Relaxed point defects in Ag2ZnSnS4 (I-42m)

Each is one defect in a periodic cell, named by the atoms that it adds and removes. Nearby atoms may have rearranged, and its site needn't be the most stable one. Unless it was free, the lattice is the bulk crystal's, which may come from another functional.

One S vacancy (Ag12S23Sn6Zn6, charge +2), relaxed in r2SCAN:
47
Lattice="-2.741 8.2229 6.101 -2.741 -8.2229 6.101 8.2229 2.741 6.101" pbc="T T T"
Ag -0.371 3.111 3.411
S -1.304 -3.966 4.681
S 1.325 -1.482 4.73
S -1.474 1.325 4.696
S 4.109 1.423 4.708
S 1.449 4.154 4.7
Sn -0.038 -5.492 6.13
Zn 2.691 -2.813 6.132
Zn -2.706 -2.685 6.07
Sn -0.034 -0.001 6.125
Zn 2.717 2.741 6.108
Sn -0.022 5.509 6.078
S 1.285 7.05 7.422
S 4.022 -1.494 7.532
S -1.418 -1.398 7.535
S 6.797 1.342 7.458
S 1.421 1.369 7.484
S -1.385 4.075 7.471
S 4.013 4.122 7.52
S 1.405 -4.125 7.551
Ag 0.076 -2.704 9.118
Ag 5.383 2.731 9.097
Ag 0.146 2.846 9.124
Ag -2.705 5.524 9.069
Ag 2.596 5.632 9.09
Ag 5.616 -2.627 9.222
Ag 2.743 -0.022 9.169
Ag -2.551 0.155 9.186
Ag 0.314 7.854 9.488
S 4.155 -4.098 10.731
S -4.096 -1.304 10.693
S 1.336 -1.334 10.818
S 4.13 1.332 10.795
S -1.234 1.49 10.785
S 1.371 4.162 10.835
S 4.137 6.807 10.767
Zn 5.073 10.548 11.777
Sn 2.707 -2.776 12.198
Zn 0.049 0.086 12.176
Sn 2.777 2.731 12.243
Zn 5.442 5.45 12.199
Sn 2.654 8.101 12.194
S 4.311 -1.489 13.499
S 1.428 1.278 13.644
S 4.148 4.156 13.649
Ag 2.918 -0.168 15.179
Ag 0.05 2.712 15.221

One S vacancy (Ag12S23Sn6Zn6, charge -2), loosely relaxed in r2SCAN:
47
Lattice="-2.741 8.2229 6.101 -2.741 -8.2229 6.101 8.2229 2.741 6.101" pbc="T T T"
Ag 0.647 2.249 2.457
Ag 2.652 0.243 3.23
S 1.584 3.515 4.384
S -1.272 1.354 4.571
S 1.389 -1.392 4.709
S -1.339 -4.039 4.819
S 4.316 1.358 4.851
Sn 0.237 5.68 5.727
Zn 7.643 2.493 5.847
Zn -2.545 2.764 5.973
Sn -0.025 -0.03 6.122
Zn 2.761 2.608 6.094
Zn -2.743 -2.764 6.153
Sn -0.253 -5.663 6.439
S -1.284 4.209 7.247
S 1.394 -4.056 7.497
S 4.097 -1.519 7.549
S -1.452 -1.364 7.578
S 6.869 1.318 7.632
S 1.355 1.358 7.561
S 3.936 4.112 7.559
S 1.231 7.285 7.612
Ag 2.711 -5.445 9.124
Ag -0.266 2.893 9.09
Ag 2.488 5.731 9.07
Ag -0.066 -2.814 9.24
Ag 2.677 -0.119 9.166
Ag -2.721 0.214 9.245
Ag 5.371 2.763 9.186
Ag -2.526 5.141 9.168
S -4.377 -1.042 10.734
S 1.351 4.144 10.749
S 4.195 6.76 10.746
S 4.018 -3.96 10.824
S 4.1 1.279 10.834
S 1.188 -1.267 10.915
S -1.372 1.52 10.918
Sn 2.774 2.802 12.188
Zn -0.031 5.41 12.184
Sn 2.591 -2.67 12.291
Zn -0.073 0.21 12.32
Sn 2.839 8.042 12.285
S 4.248 4.222 13.492
S 4.244 -1.521 13.69
S 1.457 1.404 13.655
Ag 2.954 -0.036 15.26
Ag 3 5.493 15.319

One S vacancy (Ag12S23Sn6Zn6, charge +1, atomic moments summing to 0.7 μB), relaxed in r2SCAN:
47
Lattice="-2.741 8.2229 6.101 -2.741 -8.2229 6.101 8.2229 2.741 6.101" pbc="T T T"
Ag -0.371 3.108 3.412
S -1.292 -4.01 4.708
S 1.333 -1.462 4.732
S -1.471 1.324 4.702
S 4.124 1.443 4.714
S 1.451 4.168 4.701
Zn -2.682 -2.72 6.042
Zn 2.678 -2.83 6.132
Sn -0.026 -0.006 6.131
Zn 2.712 2.744 6.104
Sn -0.021 5.511 6.085
Sn -0.159 -5.633 6.247
S 1.301 7.057 7.412
S 1.395 -4.144 7.513
S 4.029 -1.475 7.514
S -1.43 -1.392 7.526
S 1.415 1.386 7.489
S 6.834 1.367 7.468
S -1.385 4.068 7.464
S 4.014 4.128 7.517
Ag 0.091 -2.715 9.081
Ag 5.38 2.725 9.095
Ag 0.106 2.825 9.14
Ag -2.705 5.484 9.087
Ag 2.611 5.652 9.088
Ag 5.613 -2.607 9.207
Ag 2.743 -0.022 9.16
Ag -2.57 0.169 9.19
Ag 0.338 7.856 9.488
S 4.155 -4.095 10.732
S -4.097 -1.308 10.698
S 1.338 -1.337 10.817
S 4.132 1.33 10.802
S -1.259 1.487 10.809
S 1.382 4.173 10.821
S 4.145 6.829 10.78
Zn 5.106 10.589 11.8
Zn 0.049 0.117 12.142
Sn 2.71 -2.773 12.188
Sn 2.773 2.742 12.225
Zn 5.443 5.451 12.199
Sn 2.671 8.133 12.21
S 4.301 -1.488 13.502
S 1.441 1.28 13.633
S 4.141 4.159 13.642
Ag 2.919 -0.168 15.176
Ag 0.05 2.72 15.188

One S vacancy (Ag12S23Sn6Zn6, charge -1, atomic moments summing to 0.7 μB), loosely relaxed in r2SCAN:
47
Lattice="-2.741 8.2229 6.101 -2.741 -8.2229 6.101 8.2229 2.741 6.101" pbc="T T T"
Ag 0.502 2.586 2.64
S 1.565 3.902 4.529
S -1.232 1.483 4.559
S 1.327 -1.448 4.715
S 4.201 1.393 4.775
S -1.365 -4.091 4.879
Sn 0.026 5.474 5.933
Zn -2.66 2.716 6.016
Sn -0.014 0.034 6.086
Zn 2.759 2.711 6.105
Sn -0.325 -5.672 6.589
S -1.417 4.041 7.446
S 1.395 -4.074 7.542
S 4.064 -1.501 7.517
S -1.471 -1.288 7.505
S 6.882 1.343 7.543
S 1.383 1.411 7.52
S 4.055 4.096 7.536
S 1.33 7.058 7.49
Ag 2.758 -5.447 9.131
Ag 0.012 -2.649 9.092
Ag 2.706 -0.056 9.129
Ag 2.604 5.616 9.087
Ag -2.629 0.272 9.226
Ag -0.194 2.718 9.214
Ag 5.508 2.802 9.188
Ag -2.738 5.228 9.189
Ag 0.225 7.976 9.413
S -4.246 -1.156 10.667
S 1.331 4.136 10.743
S 4.11 -4.001 10.785
S 4.122 1.348 10.766
S 4.155 6.799 10.772
S 1.271 -1.258 10.868
S -1.456 1.506 11.022
Zn 5.031 10.667 11.847
Sn 2.664 -2.689 12.228
Zn 5.468 0.032 12.175
Zn -0.056 0.161 12.247
Sn 2.742 2.777 12.174
Zn -0.064 5.375 12.194
Sn 2.754 8.101 12.258
S 4.185 4.172 13.518
S 4.225 -1.443 13.63
S 1.414 1.37 13.625
Ag 2.823 -0.058 15.217
Ag 2.988 5.584 15.28

One Ag vacancy (Ag11S24Sn6Zn6, charge -1), relaxed in r2SCAN:
47
Lattice="-2.741 8.2229 6.101 -2.741 -8.2229 6.101 8.2229 2.741 6.101" pbc="T T T"
Ag 2.648 0.092 2.979
Ag 0.017 -2.69 3.053
S -1.385 -4.06 4.683
S 1.409 -1.358 4.713
S 4.055 1.395 4.703
S -1.285 1.505 4.661
S 1.284 3.968 4.666
Zn -2.706 -8.18 6.116
Sn -0.047 -5.505 6.114
Zn 2.719 -2.732 6.102
Sn -0.036 0.036 6.094
Sn 5.487 0.017 6.092
Zn -2.688 2.703 6.078
Zn 2.7 2.782 6.087
Sn 0.025 5.444 6.078
S -1.516 -6.763 7.535
S 1.383 -4.084 7.487
S -1.394 -1.433 7.49
S 4.096 -1.406 7.493
S 1.419 1.377 7.518
S 6.876 1.429 7.492
S -1.412 4.099 7.514
S 4.099 4.064 7.495
S 1.379 6.893 7.51
Ag 0.012 2.746 9.135
Ag 2.77 5.488 9.137
Ag -0.092 -2.843 9.206
Ag 5.479 -2.743 9.175
Ag -2.728 -0.032 9.151
Ag 2.746 -0.033 9.179
Ag 5.577 2.821 9.216
S 4.115 -4.158 10.786
S -4.149 -1.356 10.816
S 1.315 -1.377 10.802
S -1.344 1.352 10.801
S 4.154 1.355 10.796
S 1.343 4.153 10.806
S 4.16 6.828 10.815
Sn 2.774 -2.724 12.227
Zn -0.013 -0.009 12.198
Zn 5.438 -0.046 12.222
Sn 2.743 2.74 12.202
S 4.245 -1.456 13.64
S 1.36 1.314 13.601
S 4.15 4.142 13.601
Ag 2.833 -0.084 15.201
Ag -0.025 2.718 15.231

One Zn vacancy (Ag12S24Sn6Zn5, charge -2), loosely relaxed in r2SCAN:
47
Lattice="-2.741 8.2229 6.101 -2.741 -8.2229 6.101 8.2229 2.741 6.101" pbc="T T T"
Ag -0.054 -2.743 2.995
Ag 2.745 0.089 2.99
Ag 0.075 2.747 2.976
S 1.405 -1.393 4.647
S -1.384 -4.067 4.715
S -1.399 1.419 4.674
S 4.1 1.359 4.715
S 1.433 4.043 4.704
Sn -0.02 5.51 6.014
Zn 2.717 -2.731 6.075
Sn 0.009 0.004 6.052
Zn 2.784 2.723 6.094
Zn -2.737 2.75 6.111
Sn -0.056 -5.508 6.175
Sn 5.524 0.03 6.18
S -1.425 -6.909 7.462
S 1.417 -4.057 7.484
S -1.391 -1.385 7.469
S 4.06 -1.436 7.486
S 1.408 1.383 7.485
S 6.915 1.413 7.478
S -1.359 4.074 7.476
S 4.095 4.091 7.482
S 1.397 6.857 7.487
Ag -0.009 2.733 9.148
Ag 5.533 2.679 9.112
Ag 2.758 5.48 9.134
Ag 2.751 -5.391 9.205
Ag 0.003 -2.744 9.153
Ag 5.405 -2.748 9.211
Ag -2.756 -0.083 9.193
Ag 2.763 -0.022 9.158
S 4.161 -4.16 10.846
S -4.155 -1.331 10.824
S 1.296 -1.291 10.815
S -1.358 1.379 10.818
S 4.124 1.378 10.815
S 1.348 4.135 10.805
S 4.115 6.804 10.829
Sn 2.762 -2.769 12.116
Zn -0.043 0.032 12.222
Zn 5.463 -0.011 12.192
Sn 2.726 2.748 12.248
S 4.099 -1.326 13.574
S 1.322 1.345 13.642
S 4.15 4.146 13.632
Ag 2.79 0 15.313

One Zn vacancy (Ag12S24Sn6Zn5, charge -1, atomic moments summing to 0.8 μB), relaxed in r2SCAN:
47
Lattice="-2.741 8.2229 6.101 -2.741 -8.2229 6.101 8.2229 2.741 6.101" pbc="T T T"
Ag -0.102 -2.737 3.02
Ag 2.733 0.096 3.025
Ag 0.066 2.744 2.986
S 1.403 -1.407 4.63
S -1.405 -4.097 4.69
S -1.407 1.412 4.662
S 4.116 1.387 4.69
S 1.424 4.053 4.696
Sn 0.003 0.005 6.047
Sn -0.019 5.5 6.038
Zn -2.733 2.746 6.107
Zn 2.773 2.735 6.094
Sn -0.042 -5.517 6.169
Sn 5.545 0.026 6.161
S -1.417 -6.903 7.478
S 1.426 -4.057 7.469
S -1.389 -1.402 7.46
S 4.073 -1.432 7.464
S 1.413 1.378 7.473
S 6.92 1.422 7.47
S -1.377 4.076 7.49
S 4.092 4.084 7.489
S 1.39 6.866 7.501
Ag 2.762 -0.03 9.148
Ag 5.518 2.663 9.111
Ag 2.761 5.499 9.141
Ag 2.762 -5.352 9.225
Ag 5.367 -2.766 9.224
Ag 0.013 -2.742 9.151
Ag -2.778 -0.108 9.198
Ag -0.02 2.715 9.151
S 1.301 -1.294 10.808
S -1.367 1.348 10.804
S 4.122 1.362 10.806
S 1.353 4.124 10.781
S 4.156 6.827 10.795
S 4.174 -4.17 10.868
S -4.166 -1.288 10.881
Sn 2.741 -2.757 12.135
Zn -0.036 0.024 12.229
Zn 5.456 -0.013 12.191
Sn 2.729 2.742 12.238
Zn -0.004 5.485 12.154
S 4.103 -1.337 13.579
S 1.325 1.35 13.65
S 4.144 4.148 13.632
Ag 2.866 0.065 15.323

One Sn vacancy (Ag12S24Sn5Zn6, charge -4), relaxed in r2SCAN:
47
Lattice="-2.741 8.2229 6.101 -2.741 -8.2229 6.101 8.2229 2.741 6.101" pbc="T T T"
Zn -0.015 0.011 0.109
Ag 0.161 -2.648 3.165
Ag -0.117 2.644 3.151
S -1.399 -4.114 4.712
S 4.077 1.441 4.699
S 1.424 4.103 4.707
S 1.363 -1.339 4.817
S -1.362 1.347 4.789
Zn 2.681 -2.658 5.996
Zn -2.661 2.67 5.98
Sn 5.434 0.034 6.121
Sn -0.012 5.446 6.095
Zn -2.645 -2.668 6.22
Zn 2.628 2.667 6.213
S -1.326 -1.331 7.369
S 1.302 1.349 7.376
S 1.419 6.9 7.446
S 1.431 -4.096 7.509
S 4.088 -1.411 7.516
S -1.456 4.115 7.488
S 4.081 4.076 7.479
S -1.358 -6.877 7.561
S 6.846 1.396 7.565
Ag 2.653 0.211 9.029
Ag 0.149 2.691 9.048
Ag -0.197 -2.657 9.05
Ag -2.629 -0.186 9.069
Ag 2.726 5.458 9.156
Ag -0.057 8.037 9.241
Ag 5.51 2.889 9.265
S 1.363 -1.362 10.728
S 4.147 -4.154 10.839
S 4.144 1.253 10.804
S -1.351 1.361 10.752
S 1.35 4.107 10.842
S 4.097 6.861 10.818
S -4.156 -1.292 10.851
Zn 0.011 -0.006 12.101
Sn 2.718 -2.724 12.209
Sn -2.722 2.743 12.213
Sn 2.814 2.718 12.172
S 4.165 -1.369 13.587
S 1.371 1.299 13.56
S 4.152 4.137 13.599
Ag 0.014 2.7 15.23
Ag 2.79 -0.027 15.274
Ag 2.767 5.478 15.252

One Sn vacancy (Ag12S24Sn5Zn6, charge -3, atomic moments summing to 0.8 μB), relaxed in r2SCAN:
47
Lattice="-2.741 8.2229 6.101 -2.741 -8.2229 6.101 8.2229 2.741 6.101" pbc="T T T"
Zn -0.016 -0.021 0.066
Ag 2.499 -0.301 3.13
Ag -0.189 2.667 3.106
S -1.318 -4.058 4.658
S 4.027 1.337 4.672
S 1.397 4.057 4.685
S -1.334 1.362 4.808
S 1.274 -1.255 5.005
Zn -2.686 2.655 6
Sn 0.014 -5.473 6.112
Zn -2.614 -2.659 6.127
Zn 2.65 -2.657 6.07
Sn 5.449 0.014 6.133
Sn -0.006 5.433 6.089
Zn 2.655 2.618 6.176
S -1.321 -1.317 7.336
S 1.331 1.375 7.439
S 4.081 4.068 7.439
S -1.391 -6.878 7.531
S 1.397 -4.096 7.547
S 4.103 -1.417 7.546
S -1.444 4.101 7.499
S 1.394 6.897 7.46
S 6.862 1.391 7.563
Ag -0.316 -2.644 9.078
Ag -2.58 -0.176 9.084
Ag 2.668 0.169 9.073
Ag 0.172 2.727 9.093
Ag 2.743 5.455 9.137
Ag 5.526 2.97 9.246
Ag -2.309 5.674 9.258
S 1.337 -1.374 10.717
S 4.153 -4.172 10.795
S -4.136 -1.323 10.817
S 4.156 1.326 10.767
S -1.339 1.371 10.763
S 4.108 6.842 10.822
S 1.337 4.156 10.864
Zn 0.012 -0.004 12.12
Sn 2.731 -2.735 12.166
Sn 2.792 2.732 12.183
S 4.18 -1.343 13.519
S 1.367 1.302 13.569
S 4.169 4.113 13.618
Ag 2.793 -0.064 15.252
Ag -0.037 2.667 15.261
Ag 2.813 5.491 15.272

One interstitial S atom (Ag12S25Sn6Zn6, charge -2), loosely relaxed in r2SCAN:
49
Lattice="-2.741 8.2229 6.101 -2.741 -8.2229 6.101 8.2229 2.741 6.101" pbc="T T T"
Ag -0.068 -1.894 2.607
Ag -0.069 2.534 3.096
S 1.167 -1.577 4.635
S 1.509 3.998 4.596
S 4.144 1.318 4.699
S -1.272 -4.235 4.973
S -1.47 1.495 4.95
Sn 0.181 5.47 5.993
Sn 0.015 -0.01 6.11
Zn 2.807 2.668 6.062
Zn -2.613 -2.883 6.213
Sn 0.071 -5.563 6.328
Sn 5.556 -0.078 6.275
S 3.487 -1.282 7.041
S 6.728 2.014 7.069
S 1.393 1.427 7.519
S 4.059 4.055 7.519
S -1.301 4.357 7.48
S 1.462 6.892 7.484
S -1.303 -7.052 7.641
S 1.607 -4.224 7.616
S -1.369 -1.38 7.581
Ag 4.678 -2.623 8.753
Ag -2.675 0.26 9.038
Ag -0.223 2.703 9.018
Ag 0.125 -2.78 9.055
Ag 2.795 -0.116 9.178
Ag 2.726 5.469 9.175
Ag 5.715 2.753 9.28
Ag 0.042 8.013 9.355
S 4.3 -3.961 10.704
S -3.95 -1.323 10.682
S 1.371 3.939 10.671
S 1.374 -1.416 10.839
S 4.297 1.17 10.761
S 4.138 6.831 10.756
S -1.31 1.336 10.882
Zn -5.215 0.11 12.019
Zn -0.1 5.185 11.991
Sn 2.811 2.561 12.093
Sn 2.79 -2.823 12.236
Zn 0.051 -0.043 12.194
Zn 5.201 5.796 12.574
S 1.389 1.262 13.566
S 3.913 4.056 13.577
S 4.146 -1.414 13.685
S 3.846 7.141 14.337
Ag 2.763 0.036 15.303
Ag 0.218 2.612 15.439

One interstitial S atom (Ag12S25Sn6Zn6, charge -1, atomic moments summing to 0.8 μB), relaxed in r2SCAN:
49
Lattice="-2.741 8.2229 6.101 -2.741 -8.2229 6.101 8.2229 2.741 6.101" pbc="T T T"
Ag -0.052 2.614 3.059
S 1.488 4.039 4.563
S 1.227 -1.533 4.696
S 4.1 1.257 4.743
S -1.486 1.502 4.848
S -1.376 -4.206 4.947
Zn 2.772 2.688 6.01
Sn 0.184 5.51 5.976
Sn -0.059 0.008 6.082
Zn -2.693 -2.83 6.201
Sn 0.022 -5.539 6.276
S 3.711 -1.398 7.341
S 6.771 1.89 7.28
S 1.375 1.421 7.442
S 4.031 4.068 7.448
S -1.39 -1.392 7.548
S -1.154 4.209 7.451
S 1.468 6.914 7.466
S -1.334 -7.015 7.623
S 1.536 -4.207 7.592
Ag -2.534 6.09 8.644
Ag 5.157 -2.687 8.984
Ag 0.11 -2.747 9.051
Ag 2.671 0.048 9.148
Ag -2.69 0.092 9.135
Ag -0.038 2.696 9.135
Ag 2.748 5.479 9.132
Ag 5.464 2.86 9.26
Ag 0.028 8.007 9.283
S 4.16 -4.069 10.716
S 1.374 4.067 10.744
S 4.132 6.84 10.722
S 1.342 -1.359 10.795
S -4.062 -1.329 10.75
S 4.213 1.222 10.774
S -1.345 1.36 10.853
Zn -5.337 0.13 12.079
Sn 2.755 2.615 12.125
Zn -0.09 5.307 12.105
Sn 2.738 -2.757 12.2
Zn 0.024 0.004 12.17
Zn 5.299 5.706 12.431
Sn 2.827 8.135 12.361
S 1.346 1.291 13.567
S 4.037 3.989 13.587
S 4.107 -1.39 13.663
S 4.076 7.046 14.189
Ag 2.736 0.043 15.264
Ag 0.065 2.544 15.389

One interstitial Ag atom (Ag13S24Sn6Zn6, charge +1), relaxed in r2SCAN:
49
Lattice="-2.741 8.2229 6.101 -2.741 -8.2229 6.101 8.2229 2.741 6.101" pbc="T T T"
Ag 0.019 2.724 3.075
S 4.041 1.431 4.615
S 1.385 -1.366 4.707
S -1.397 1.41 4.724
S 1.392 4.085 4.701
S -1.382 -4.074 4.808
Zn 2.664 -2.769 6.059
Sn -0.015 0.008 6.129
Zn 2.726 2.736 6.077
Sn 0.001 5.488 6.094
Zn -2.745 -2.723 6.237
S 4.092 -1.383 7.404
S 6.872 1.384 7.39
S -1.4 -6.888 7.515
S 1.402 -4.061 7.523
S 1.408 1.414 7.496
S -1.402 4.067 7.479
S 4.08 4.055 7.467
S 1.411 6.874 7.492
S -1.379 -1.383 7.565
Ag 5.489 0.019 9.134
Ag -0.004 2.74 9.143
Ag 2.731 5.436 9.107
Ag -0.009 8.18 9.121
Ag 0.005 -2.743 9.191
Ag -2.743 0.026 9.164
Ag 2.648 0.016 9.169
Ag 5.488 2.858 9.155
Ag -2.626 5.465 9.154
S 4.154 6.783 10.721
S 4.131 -4.143 10.807
S -4.137 -1.335 10.792
S 1.348 -1.345 10.824
S -1.319 1.34 10.805
S 1.314 4.165 10.79
S 4.132 1.37 10.904
Sn 2.732 8.226 12.016
Sn 2.753 -2.735 12.219
Zn 0.007 -0.002 12.211
Zn -5.421 0.053 12.155
Sn -2.688 2.698 12.249
Sn 2.677 2.797 12.24
Zn 5.46 5.491 12.193
S 1.341 1.332 13.615
S 4.145 4.155 13.606
S 4.147 -1.368 13.65
Ag 2.761 0.019 15.25
Ag 0.026 2.755 15.23
Ag 2.765 5.408 15.282

One interstitial Zn atom (Ag12S24Sn6Zn7, charge +2), relaxed in r2SCAN:
49
Lattice="-2.741 8.2229 6.101 -2.741 -8.2229 6.101 8.2229 2.741 6.101" pbc="T T T"
Ag -0.029 -2.71 3.028
Ag 0.086 2.76 3.031
Ag 2.736 0.06 3.072
S 4.038 1.534 4.633
S -1.361 -4.085 4.666
S 1.383 -1.375 4.654
S -1.351 1.431 4.661
S 1.366 4.123 4.712
Zn -2.712 -8.141 6.09
Zn -2.704 -2.815 6.085
Zn 2.54 -2.724 6.104
Sn 0.001 0.007 6.086
Sn 5.478 0.316 6.09
Zn -2.543 2.741 6.106
Zn 2.717 2.834 6.092
Sn -0.02 5.493 6.125
S 4.132 -1.337 7.396
S -1.362 -6.866 7.484
S 1.34 -4.033 7.541
S -1.488 -1.329 7.453
S 1.494 1.347 7.457
S 6.93 1.521 7.546
S 4.089 4.073 7.519
S 1.348 6.888 7.546
S -1.392 4.09 7.563
Ag -0.031 2.556 9.019
Ag -0.161 -2.668 9.106
Ag 2.728 5.47 9.098
Ag 5.477 -2.745 9.204
Ag 2.592 -0.017 9.229
Ag 5.467 2.793 9.205
Ag -2.574 -0.121 9.339
S 4.195 1.23 10.727
S 4.124 -4.149 10.785
S -4.19 -1.357 10.825
S 1.273 -1.403 10.816
S -1.253 1.388 10.837
S 1.376 4.062 10.91
S 4.092 6.88 10.904
Sn 2.73 -2.757 12.196
Zn -0.039 -0.078 12.229
Sn 2.743 2.424 12.207
Sn -2.724 2.753 12.194
Zn 2.746 5.462 12.211
S 4.11 4.058 13.513
S 4.178 -1.388 13.573
S 1.297 1.218 13.678
Ag 2.911 -0.002 15.209
Ag 0.02 2.803 15.173

One interstitial Zn atom (Ag12S24Sn6Zn7, charge +1, atomic moments summing to 0.7 μB), relaxed in r2SCAN:
49
Lattice="-2.741 8.2229 6.101 -2.741 -8.2229 6.101 8.2229 2.741 6.101" pbc="T T T"
Ag -0.044 -2.698 3.027
Ag 0.09 2.75 3.017
Ag 2.752 0.053 3.081
S -1.306 -4.121 4.672
S 1.332 -1.319 4.65
S -1.372 1.486 4.68
S 4.024 1.544 4.664
S 1.367 4.114 4.723
Zn -2.669 -2.841 6.046
Zn 2.529 -2.701 6.04
Zn -2.705 -8.142 6.072
Sn -0.034 0.049 6.097
Sn 5.47 0.286 6.089
Zn 2.709 2.83 6.129
Sn -0.035 5.499 6.112
Zn -2.58 2.747 6.178
S 4.128 -1.352 7.388
S -1.348 -6.871 7.474
S 1.35 -4.007 7.53
S -1.483 -1.344 7.451
S 1.468 1.358 7.492
S 6.932 1.528 7.516
S 4.091 4.106 7.523
S 1.326 6.889 7.523
S -1.385 4.118 7.571
Ag 2.75 -5.398 9.094
Ag -0.154 -2.683 9.119
Ag 0.011 2.652 9.067
Ag 2.662 5.454 9.106
Ag 2.638 -0.036 9.212
Ag 5.488 2.822 9.192
Ag -2.59 -0.098 9.309
S 4.34 1.122 10.611
S 4.132 -4.123 10.782
S -4.195 -1.359 10.793
S 1.275 -1.39 10.812
S -1.234 1.37 10.821
S 1.291 4.168 10.879
S 4.075 6.858 10.919
Sn 2.738 -2.731 12.193
Zn -0.039 -0.079 12.245
Sn 2.743 2.311 12.182
Sn -2.675 2.736 12.198
Zn 2.735 5.384 12.231
S 4.174 4.116 13.547
S 4.19 -1.369 13.572
S 1.178 1.133 13.781
Ag 2.84 -0.041 15.225
Ag 2.818 5.437 15.292

One interstitial Sn atom (Ag12S24Sn7Zn6, charge +2), loosely relaxed in r2SCAN:
49
Lattice="-2.741 8.2229 6.101 -2.741 -8.2229 6.101 8.2229 2.741 6.101" pbc="T T T"
Ag 0.064 2.759 3.002
S -1.356 1.334 4.528
S 4.007 1.516 4.532
S 1.401 -1.408 4.638
S 1.396 4.109 4.619
S -1.086 -3.746 4.999
Sn -0.028 -0.024 6.041
Zn 2.658 2.756 6.04
Sn 0.003 5.503 6.004
Zn -2.735 8.194 6.085
S 4.079 -1.352 7.288
S -1.387 -6.867 7.444
S 1.434 1.321 7.419
S 6.814 1.413 7.434
S -1.363 4.001 7.357
S 1.366 6.898 7.431
S 3.949 4.031 7.52
S 1.518 -3.992 7.573
S -1.465 -1.274 7.551
Ag -2.559 5.598 8.926
Ag 0.047 2.671 9.012
Ag -0.074 -2.695 9.057
Ag 2.737 -0.114 9.073
Ag 5.392 2.715 9.103
Ag 2.692 5.554 9.102
Ag -0.023 8.186 9.094
Ag -2.786 0.133 9.222
S 1.296 -1.363 10.728
S -4.18 -1.318 10.743
S 4.131 1.239 10.709
S 1.31 4.116 10.674
S 4.119 6.838 10.726
S 3.904 -4.31 10.826
Ag 5.47 -2.614 10.809
S -1.303 1.41 10.777
Sn 2.638 2.625 12.009
Zn 5.574 5.431 11.959
Sn 2.7 8.381 11.954
Zn -0.033 -0.041 12.125
Zn -0.019 5.413 12.068
Sn 2.545 -2.773 12.224
Zn 5.387 0.132 12.335
Sn -2.561 2.75 12.335
S 4.196 3.971 13.356
S 4.117 -1.438 13.535
S 1.398 1.209 13.506
Sn 3.638 6.224 14.369
Ag 0.061 2.59 15.031
Ag 2.83 -0.061 15.213

S in place of one Ag atom (Ag11S25Sn6Zn6, charge +1), loosely relaxed in r2SCAN:
48
Lattice="-2.741 8.2229 6.101 -2.741 -8.2229 6.101 8.2229 2.741 6.101" pbc="T T T"
Ag 2.557 0.094 3.014
Ag -0.088 -2.67 3.058
S -1.424 -4.096 4.663
S 1.39 -1.411 4.709
S 4.085 1.313 4.674
S -1.22 1.537 4.67
S 1.533 4.168 5.172
Zn 2.694 -2.783 6.114
Sn -0.01 -0.006 6.086
Zn -2.694 2.702 6.07
Zn 2.983 2.473 6.31
Sn -0.192 5.684 6.295
S -1.553 -6.917 7.401
S 1.328 -4.123 7.495
S -1.44 -1.426 7.487
S 4.067 -1.443 7.492
S 6.84 1.416 7.453
S 4.122 4.073 7.525
S 1.392 1.366 7.558
S -1.455 4.088 7.569
S 1.398 6.96 7.565
Ag -2.795 -0.005 9.126
Ag 2.744 5.49 9.145
Ag 2.798 -0.037 9.175
Ag -0.014 2.753 9.171
Ag 5.642 2.852 9.224
Ag -0.182 -2.832 9.258
S -1.892 -4.603 9.491
S 4.053 -4.224 10.655
S -4.208 -1.407 10.718
S 1.255 -1.396 10.683
S 4.179 1.392 10.745
S -1.377 1.323 10.758
S 1.323 4.154 10.795
S 4.177 6.781 10.791
Sn 2.721 -2.805 12.089
Zn -0.038 0.005 12.143
Zn 5.416 -0.045 12.157
Sn -2.826 2.672 12.18
Sn 2.739 2.74 12.159
Sn 2.76 8.147 12.187
S 4.129 -1.473 13.476
S 1.38 1.263 13.527
S 4.146 4.145 13.565
Ag 2.769 -0.179 15.137
Ag -0.051 2.604 15.124
Ag 2.725 5.458 15.241
Zn 2.67 2.731 18.187

S in place of one Zn atom (Ag12S25Sn6Zn5, charge +1, atomic moments summing to 0.8 μB), relaxed in r2SCAN:
48
Lattice="-2.741 8.2229 6.101 -2.741 -8.2229 6.101 8.2229 2.741 6.101" pbc="T T T"
Ag -0.065 2.899 3.068
S 1.431 -1.368 4.57
S -1.415 1.39 4.607
S 4.138 1.478 4.578
S -1.478 -4.081 4.73
S 1.428 4.153 4.696
Sn 0.029 0.019 5.999
Zn 2.797 2.772 6.039
Sn -0.025 -5.407 6.18
Sn 0.068 5.396 6.245
S -2.68 7.539 6.68
S 1.449 -3.975 7.45
S 3.914 -1.384 7.42
S 1.424 1.431 7.397
S 4.223 4.032 7.416
S -1.346 -1.371 7.454
S -1.337 3.895 7.525
S 6.813 0.824 7.623
S 1.442 6.837 7.609
S -1.31 -6.637 7.685
Ag -2.404 0.447 8.794
Ag 5.62 2.625 9.009
Ag 0.08 -2.701 9.147
Ag 5.381 -2.558 9.097
Ag 2.844 5.293 9.084
Ag 0.02 8.294 9.088
Ag 2.831 -5.193 9.249
Ag 2.65 0.086 9.163
Ag -0.048 2.447 9.254
Ag -2.509 5.129 9.335
S 1.304 4.09 10.694
S 4.12 6.786 10.71
S 4.223 -3.926 10.793
S 1.273 -1.23 10.834
S 4.155 1.396 10.753
S -1.504 1.237 10.918
S -4.407 -1.441 11.179
Sn 2.575 8.09 12.029
Sn 2.763 -2.623 12.146
Sn 2.719 2.761 12.148
Zn -0.021 5.46 12.073
Zn 5.478 5.47 12.125
Zn 5.44 0.083 12.205
Zn -0.037 0.018 12.292
S 4.043 4.258 13.537
S 4.097 -1.205 13.623
S 1.252 1.49 13.607
Ag 2.534 0.045 15.169
